Tetragonal ZrWFe2 from first principles

This crystal was built from ZrTaRu2 (P4/mmm; itself a constructed crystal) by replacing Ru by Fe, then replacing Ta by W.

How was it computed?
Our DFT code relaxed the cell in r2SCAN, with our DFT code's soft PAW datasets, plane waves to 500 eV, Gaussian smearing of 0.1 eV. A copy was also relaxed with the hybrid HSE06 (our DFT code) and PBEsol (our DFT code).

Computing times, on virtual CPUs of a shared Intel Xeon server
Method | k-points | One run
r2SCAN (our DFT code) | 11×11×6 | 2.4 min on 1 CPU
r2SCAN (VASP) | 11×11×6 | not given
PBEsol (our DFT code) | 11×11×6 | 84 s on 1 CPU
r2SCAN+SOC (VASP) | 11×11×6 | not given
rSCAN (VASP) | 11×11×6 | not given
rMS-RPBEl (VASP) | 11×11×6 | not given
HSE06 (our DFT code) | 9×9×5 | 2.1 min on 4 CPUs
PBEsol+DMFT (w2dynamics) | 18×18×8 | not given
One run is the wall time to compute the 4-atom cell from scratch, at fixed geometry with those k-points, plus any analysis of its bands, orbitals and charges, which differs between methods. DMFT's k-points and times are for primitive cells, which can have fewer atoms, and one run covers its bands and all the iterations of its loop.

r2SCAN tends to overstate a metal's moments. HSE06 tends to make a metal's bands too wide and its moments too large, so a GGA is often nearer to measurement. The spins were started parallel, and another order may lie lower.

Where are the atoms?
data_ZrWFe2
_symmetry_space_group_name_H-M 'P4/mmm'
_symmetry_Int_Tables_number 123
_cell_length_a 3.057
_cell_length_b 3.057
_cell_length_c 6.377
_cell_angle_alpha 90
_cell_angle_beta 90
_cell_angle_gamma 90
loop_
_atom_site_label
_atom_site_fract_x
_atom_site_fract_y
_atom_site_fract_z
Zr1 0 0 0
Fe1 0.5 0.5 0.2773
W1 0 0 0.5

What is known of its stability?
At 0 K, r2SCAN finds no imaginary vibration at the zone centre, though HSE06 finds it unstable, with imaginary vibration at the zone centre (down to 88i cm⁻¹). In r2SCAN it is unstable against its elements.

What does the calculation predict?
Formation energy (eV/atom): r2SCAN gives 0.142, PBEsol gives −0.023
Spin moment per atom (μB): r2SCAN gives 0.57, HSE06 gives 0.84, PBEsol gives 0.44
Volume per atom (Å³): r2SCAN gives 14.90, PBEsol gives 14.27
Bulk modulus (GPa): PBEsol gives 210

It has no band gap in r2SCAN, and the states at the Fermi level are mainly Fe d and W d. It has none in HSE06 either. RPA@PBEsol in the program VASP has no result, as its orbitals don't keep the cell's spin state. Dynamical mean-field theory (PBEsol+DMFT in w2dynamics; U = 6.6 eV and J = 0.82 eV on Fe d) describes the paramagnet at 600 K. Such results depend on U and J. The paramagnet is a metal whose quasiparticles are damped, so its mass enhancement is rough. It has a mass enhancement of 2.3 and unscreened d moments of up to 1.0 μB.